Relaxed structures: Fm-3m Rh(100) on P-6m2 NbN(10-12)

5 cells of Rh(100) on 2 of NbN(10-12), with [031] along [10-1-1]; the film is strained by −1.7% and −2.4% in the plane and +1.8% along its normal. The learned potential PET-MAD placed the film on the substrate, for up to three pairs of terminations. DFT then relaxed up to 6 Å on each side of the interface, with the rest of the substrate held and the rest of the film rigid, and the same atoms of each slab alone.

The interface (N20Nb20Rh35), relaxed in r2SCAN+rVV10:
75
Lattice="0 5.8588 0 -5.8961 0 0 0 0 38.4" pbc="T T F"
N -5.895 4.335 6.58
N -2.947 4.335 6.58
Nb -4.418 3.319 7.31
Nb -1.47 3.319 7.31
N -4.42 1.232 7.804
N -1.472 1.232 7.804
Nb -5.892 5.672 8.407
Nb -2.944 5.672 8.407
N -5.893 3.436 9.036
N -2.945 3.436 9.036
Nb -4.42 1.98 9.804
Nb -1.472 1.98 9.804
N -4.421 5.666 10.164
N -1.473 5.666 10.164
Nb -5.895 4.237 11.019
Nb -2.947 4.237 11.019
N -2.948 2.031 11.474
N 0 2.031 11.474
Nb -4.422 0.592 12.283
Nb -1.474 0.592 12.283
N -4.422 4.263 12.7
N -1.474 4.263 12.7
Nb -2.949 2.826 13.523
Nb 0 2.834 13.52
N -5.895 0.631 13.95
N -2.949 0.618 13.954
Nb -4.42 5.036 14.821
Nb -1.476 5.037 14.818
N -4.42 2.896 15.181
N -1.475 2.893 15.18
Nb -2.953 1.428 15.987
Nb -0.006 1.473 15.983
N -2.947 5.059 16.427
N -5.886 5.134 16.5
Nb -1.493 3.662 17.427
N -1.444 1.542 17.494
N -4.473 1.565 17.471
Nb -4.397 3.691 17.463
Nb -5.889 0.33 18.559
Nb -2.994 1.147 18.807
Rh -0.351 3.964 19.751
Rh -2.679 3.056 20.226
Rh -3.956 5.195 20.263
Rh -5.066 1.776 20.524
Rh -1.431 0.449 20.606
Rh -3.273 1.185 22.356
Rh -0.92 2.373 22.372
Rh -4.433 3.535 22.388
Rh -2.086 4.651 22.407
Rh -5.565 5.837 22.403
Rh -1.483 0.585 24.285
Rh -5.03 1.758 24.284
Rh -2.667 2.914 24.292
Rh -0.311 4.098 24.283
Rh -3.834 5.274 24.295
Rh -3.256 1.166 26.215
Rh -0.897 2.338 26.215
Rh -4.435 3.51 26.215
Rh -2.077 4.682 26.215
Rh -5.614 5.853 26.215
Rh -1.486 0.581 28.143
Rh -5.024 1.753 28.143
Rh -2.665 2.925 28.143
Rh -0.307 4.096 28.143
Rh -3.844 5.268 28.143
Rh -3.254 1.165 30.063
Rh -0.895 2.337 30.063
Rh -4.433 3.509 30.063
Rh -2.075 4.681 30.063
Rh -5.612 5.853 30.063
Rh -1.482 0.58 31.925
Rh -5.019 1.752 31.925
Rh -2.661 2.924 31.925
Rh -0.302 4.096 31.925
Rh -3.84 5.267 31.925

The strained slab of Fm-3m Rh(100) alone (Rh35), relaxed in r2SCAN+rVV10:
35
Lattice="0 5.8588 0 -5.8961 0 0 0 0 25.6" pbc="T T F"
Rh -1.424 0.252 7.09
Rh -4.961 1.423 7.09
Rh -2.603 2.594 7.09
Rh -0.245 3.766 7.09
Rh -3.78 4.939 7.09
Rh -3.196 0.836 8.954
Rh -0.837 2.008 8.953
Rh -4.375 3.18 8.952
Rh -2.016 4.351 8.953
Rh -5.554 5.523 8.952
Rh -1.428 0.251 10.875
Rh -4.966 1.423 10.875
Rh -2.608 2.595 10.875
Rh -0.249 3.767 10.875
Rh -3.787 4.938 10.875
Rh -3.197 0.837 12.801
Rh -0.839 2.009 12.801
Rh -4.377 3.181 12.801
Rh -2.018 4.353 12.801
Rh -5.556 5.524 12.801
Rh -1.427 0.252 14.728
Rh -4.965 1.424 14.728
Rh -2.607 2.595 14.728
Rh -0.248 3.767 14.728
Rh -3.786 4.939 14.728
Rh -3.195 0.836 16.648
Rh -0.837 2.008 16.648
Rh -4.374 3.18 16.648
Rh -2.016 4.352 16.648
Rh -5.554 5.524 16.648
Rh -1.423 0.251 18.511
Rh -4.961 1.423 18.511
Rh -2.602 2.595 18.511
Rh -0.244 3.767 18.511
Rh -3.782 4.938 18.511

The interface (N20Nb20Rh35), relaxed in r2SCAN+rVV10:
75
Lattice="0 5.8588 0 -5.8961 0 0 0 0 38.4" pbc="T T F"
Nb -4.422 3.188 6.798
Nb -1.474 3.188 6.798
N -4.414 1.202 7.26
N -1.466 1.202 7.26
Nb -5.89 5.653 7.905
Nb -2.942 5.653 7.905
N -5.895 3.451 8.435
N -2.947 3.451 8.435
Nb -4.419 1.998 9.255
Nb -1.471 1.998 9.255
N -4.42 5.657 9.646
N -1.472 5.657 9.646
Nb -5.894 4.234 10.48
Nb -2.946 4.234 10.48
N -5.895 2.033 10.929
N -2.947 2.033 10.929
Nb -4.42 0.583 11.749
Nb -1.472 0.583 11.749
N -4.422 4.263 12.167
N -1.474 4.263 12.167
Nb -2.948 2.817 13.002
Nb 0 2.817 13.002
N -2.947 0.624 13.411
N 0 0.626 13.413
Nb -4.424 5.031 14.263
Nb -1.474 5.032 14.264
N -4.421 2.87 14.656
N -1.476 2.871 14.664
Nb -2.947 1.418 15.481
Nb 0 1.416 15.487
N -2.946 5.092 15.925
N -0.007 5.088 15.892
Nb -1.497 3.638 16.849
Nb -4.423 3.651 16.819
N -4.428 1.463 17.024
N -1.468 1.458 17.019
Nb -2.951 0.214 18.031
Nb -0.001 0.134 18.051
N -0.014 3.99 18.247
N -3.025 3.981 18.376
Rh -2.58 2.62 19.873
Rh -1.385 0.343 20.218
Rh -4.919 1.439 20.18
Rh -0.197 3.794 20.167
Rh -3.75 4.972 20.21
Rh -3.154 0.91 22.079
Rh -0.804 2.068 22.062
Rh -4.325 3.209 22.092
Rh -1.978 4.393 22.063
Rh -5.486 5.564 22.07
Rh -1.389 0.29 23.994
Rh -4.928 1.462 23.993
Rh -2.556 2.64 23.984
Rh -0.2 3.816 23.975
Rh -3.738 4.978 24.004
Rh -3.155 0.879 25.919
Rh -0.796 2.051 25.919
Rh -4.334 3.223 25.919
Rh -1.976 4.395 25.919
Rh -5.513 5.567 25.919
Rh -1.385 0.294 27.846
Rh -4.923 1.466 27.846
Rh -2.564 2.638 27.846
Rh -0.206 3.809 27.846
Rh -3.743 4.981 27.846
Rh -3.153 0.879 29.767
Rh -0.794 2.05 29.767
Rh -4.332 3.222 29.767
Rh -1.974 4.394 29.767
Rh -5.511 5.566 29.767
Rh -1.381 0.293 31.629
Rh -4.918 1.465 31.629
Rh -2.56 2.637 31.629
Rh -0.201 3.809 31.629
Rh -3.739 4.981 31.629
